Relaxed structures from a DFT study of the coincidence interface of Cu(111) with Ru(0001)

They can include metastable forms and reference structures, such as a clean host or a free molecule. Learned potentials proposed many of the starting structures, and made any amorphous part.

A slab (Cu91Ru48), relaxed in r2SCAN with the first 25 atoms held:
139
Lattice="8.8487 2.1895 0 -6.3205 6.5684 0 0 0 34.1418" pbc="T T F"
Ru 1.866 1.82 12.911
Ru -0.639 2.51 12.911
Ru 6.286 2.876 12.898
Ru 3.737 3.631 12.888
Ru 1.248 4.398 12.898
Ru -1.245 5.075 12.893
Ru 5.706 5.415 12.888
Ru -3.764 5.81 12.898
Ru 3.176 6.228 12.888
Ru -6.305 6.564 12.911
Ru 0.625 6.947 12.893
Ru -1.93 7.631 12.893
Cu 0.414 1.442 15.128
Cu 5.542 1.466 15.146
Cu 0.399 5.747 15.146
Cu -2.17 5.871 15.146
Cu 3.009 1.429 15.165
Cu 1.751 3.516 15.19
Cu -0.872 3.696 15.165
Cu 6.798 3.752 15.19
Cu -4.779 5.815 15.19
Cu 1.633 7.959 15.165
Cu 4.342 3.646 15.283
Cu -3.458 3.742 15.283
Cu 2.887 5.697 15.283
Ru 3.361 2.175 6.518
Ru 0.832 2.902 6.518
Ru 7.79 3.264 6.518
Ru -1.694 3.628 6.518
Ru 5.259 3.996 6.521
Ru 2.731 4.728 6.521
Ru 0.203 5.456 6.514
Ru -2.325 6.186 6.514
Ru 4.629 6.55 6.521
Ru -4.851 6.919 6.518
Ru 2.103 7.281 6.518
Ru -0.429 8.01 6.514
Ru 1.888 1.808 8.629
Ru -0.64 2.535 8.629
Ru 6.312 2.903 8.622
Ru 3.783 3.633 8.621
Ru 1.258 4.362 8.622
Ru -1.272 5.088 8.615
Ru 5.68 5.454 8.621
Ru -3.8 5.82 8.622
Ru 3.155 6.186 8.621
Ru 0.627 6.917 8.615
Ru -1.906 7.647 8.615
Ru 2.522 8.741 8.629
Ru 3.361 2.171 10.784
Ru 0.833 2.907 10.789
Ru 7.785 3.262 10.789
Ru -1.691 3.63 10.784
Ru 5.255 3.99 10.796
Ru 2.728 4.734 10.796
Ru 0.201 5.462 10.762
Ru -2.318 6.185 10.762
Ru 4.636 6.55 10.796
Ru -4.847 6.916 10.789
Ru 2.1 7.283 10.784
Ru -0.432 8.005 10.762
Cu 1.682 0.735 17.228
Cu 0.392 2.894 17.228
Cu 8.016 2.887 17.228
Cu -0.878 5.1 17.244
Cu -2.093 7.3 17.244
Cu 0.421 7.253 17.244
Cu -2.122 2.92 17.272
Cu 2.962 2.899 17.272
Cu 5.522 2.892 17.285
Cu -3.395 5.14 17.285
Cu 1.644 5.052 17.285
Cu 4.206 5.091 17.329
Cu 2.93 7.265 17.272
Cu -0.853 2.163 19.315
Cu 1.672 2.179 19.315
Cu 4.215 2.177 19.331
Cu 6.752 2.159 19.326
Cu -2.123 4.366 19.331
Cu 0.394 4.353 19.326
Cu 2.935 4.359 19.348
Cu 5.476 4.356 19.348
Cu 1.679 6.541 19.331
Cu -5.897 6.553 19.315
Cu -3.375 6.573 19.326
Cu -0.85 6.551 19.319
Cu 4.208 6.559 19.348
Cu 0.414 1.442 21.386
Cu 2.941 1.449 21.391
Cu 5.473 1.442 21.391
Cu -3.378 3.631 21.402
Cu -0.855 3.627 21.391
Cu 1.672 3.632 21.395
Cu 4.206 3.632 21.402
Cu 6.738 3.626 21.395
Cu -4.639 5.827 21.395
Cu -2.115 5.824 21.391
Cu 0.412 5.819 21.391
Cu 2.943 5.821 21.402
Cu 1.685 8.008 21.391
Cu 1.678 0.714 23.455
Cu -2.114 2.9 23.459
Cu 0.412 2.901 23.455
Cu 2.94 2.903 23.459
Cu 5.471 2.901 23.458
Cu 8.001 2.901 23.455
Cu -3.378 5.092 23.458
Cu -0.851 5.09 23.454
Cu 1.677 5.091 23.458
Cu 4.206 5.091 23.463
Cu -2.114 7.282 23.454
Cu 0.415 7.28 23.454
Cu 2.944 7.282 23.459
Cu -0.85 2.171 25.515
Cu 1.678 2.172 25.515
Cu 4.207 2.172 25.515
Cu 6.736 2.171 25.515
Cu -2.114 4.362 25.515
Cu 0.413 4.361 25.515
Cu 2.942 4.361 25.518
Cu 5.471 4.361 25.518
Cu -5.906 6.551 25.515
Cu -3.378 6.552 25.515
Cu -0.85 6.551 25.513
Cu 1.678 6.551 25.515
Cu 4.206 6.551 25.518
Cu 0.414 1.442 27.559
Cu 2.942 1.444 27.558
Cu 5.471 1.442 27.557
Cu -3.378 3.632 27.559
Cu -0.851 3.631 27.558
Cu 1.677 3.632 27.559
Cu 4.206 3.632 27.559
Cu 6.735 3.63 27.559
Cu -4.642 5.822 27.559
Cu -2.114 5.822 27.557
Cu 0.414 5.821 27.557
Cu 2.942 5.821 27.559
Cu 1.679 8.01 27.558

A slab (Cu91Ru48), relaxed in r2SCAN with the first 25 atoms held:
139
Lattice="8.8487 2.1895 0 -6.3205 6.5684 0 0 0 34.4187" pbc="T T F"
Ru 1.865 1.82 15.283
Ru -0.64 2.51 15.283
Ru 6.286 2.876 15.271
Ru 3.736 3.631 15.261
Ru 1.248 4.398 15.271
Ru -1.245 5.075 15.265
Ru 5.706 5.415 15.261
Ru -3.764 5.81 15.271
Ru 3.176 6.228 15.261
Ru -6.305 6.564 15.283
Ru 0.625 6.946 15.265
Ru -1.931 7.631 15.265
Cu 0.414 1.442 17.501
Cu 3.009 1.428 17.537
Cu 5.542 1.465 17.518
Cu -0.872 3.696 17.537
Cu 0.398 5.747 17.518
Cu -2.171 5.871 17.518
Cu 1.633 7.959 17.537
Cu 1.751 3.516 17.563
Cu 6.797 3.752 17.563
Cu -4.779 5.815 17.563
Cu 4.341 3.645 17.656
Cu -3.459 3.742 17.656
Cu 2.886 5.696 17.656
Cu 5.98 1.614 6.368
Cu 3.463 1.436 6.519
Cu 4.574 3.695 6.535
Cu 7.109 3.845 6.58
Cu -1.479 5.925 6.575
Cu 1.004 6.044 6.605
Cu 2.161 8.276 6.63
Cu 0.89 1.572 6.677
Cu 2.141 3.69 6.669
Cu -2.94 3.755 6.688
Cu -0.332 3.779 6.689
Cu -4.104 5.909 6.708
Cu 3.415 5.965 6.714
Ru 3.351 2.208 8.878
Ru 0.835 2.91 8.891
Ru 7.818 3.247 8.888
Ru -1.679 3.624 8.898
Ru 5.295 4.013 8.889
Ru 2.737 4.729 8.905
Ru 0.175 5.431 8.878
Ru -2.358 6.199 8.884
Ru 4.636 6.558 8.916
Ru -4.869 6.925 8.906
Ru 2.1 7.241 8.895
Ru -0.432 7.999 8.861
Ru 1.891 1.811 11.002
Ru -0.639 2.53 11.005
Ru 6.314 2.896 10.971
Ru 3.789 3.636 10.989
Ru 1.256 4.364 10.999
Ru -1.278 5.091 10.986
Ru 5.682 5.451 11.008
Ru -3.8 5.822 11.013
Ru 3.157 6.187 11.015
Ru 0.621 6.916 10.971
Ru -1.906 7.652 10.963
Ru 2.522 8.734 11.008
Ru 0.198 5.465 13.132
Ru -2.316 6.189 13.136
Ru -0.435 8.004 13.131
Ru 3.365 2.171 13.156
Ru 0.834 2.907 13.16
Ru 7.782 3.259 13.162
Ru -1.689 3.631 13.157
Ru 5.257 3.986 13.171
Ru 2.729 4.732 13.172
Ru 4.638 6.549 13.177
Ru -4.848 6.916 13.166
Ru 2.095 7.281 13.161
Cu 1.682 0.734 19.598
Cu -2.122 2.92 19.642
Cu 0.392 2.894 19.597
Cu 2.962 2.899 19.642
Cu 8.016 2.887 19.598
Cu -0.878 5.099 19.613
Cu -2.093 7.3 19.613
Cu 0.421 7.252 19.613
Cu 2.93 7.265 19.642
Cu 5.521 2.892 19.654
Cu -3.395 5.14 19.655
Cu 1.644 5.052 19.655
Cu 4.206 5.091 19.699
Cu -0.853 2.162 21.683
Cu 1.671 2.179 21.683
Cu 4.215 2.177 21.699
Cu 6.752 2.158 21.694
Cu -2.123 4.366 21.699
Cu 0.393 4.352 21.694
Cu 2.935 4.358 21.716
Cu 5.477 4.356 21.716
Cu 1.678 6.54 21.699
Cu -5.897 6.553 21.683
Cu -3.376 6.573 21.694
Cu -0.85 6.551 21.688
Cu 4.207 6.558 21.717
Cu 0.414 1.442 23.749
Cu 2.941 1.448 23.755
Cu 5.473 1.441 23.755
Cu -3.378 3.631 23.768
Cu -0.855 3.627 23.755
Cu 1.672 3.631 23.759
Cu 4.206 3.631 23.768
Cu 6.738 3.626 23.759
Cu -4.64 5.826 23.759
Cu -2.115 5.824 23.755
Cu 0.412 5.818 23.755
Cu 2.942 5.821 23.768
Cu 1.684 8.008 23.755
Cu 1.678 0.714 25.814
Cu -2.115 2.899 25.818
Cu 0.412 2.9 25.814
Cu 2.94 2.903 25.818
Cu 5.471 2.9 25.818
Cu 8.001 2.9 25.814
Cu -3.378 5.092 25.818
Cu -0.852 5.09 25.813
Cu 1.676 5.09 25.818
Cu 4.206 5.091 25.823
Cu -2.115 7.282 25.813
Cu 0.415 7.279 25.813
Cu 2.944 7.281 25.818
Cu -0.85 2.171 27.856
Cu 1.677 2.172 27.856
Cu 4.207 2.172 27.857
Cu 6.735 2.17 27.855
Cu -2.115 4.361 27.857
Cu 0.412 4.361 27.855
Cu 2.941 4.361 27.861
Cu 5.471 4.36 27.861
Cu 1.678 6.55 27.857
Cu -5.906 6.551 27.856
Cu -3.378 6.552 27.855
Cu -0.85 6.55 27.853
Cu 4.206 6.551 27.861
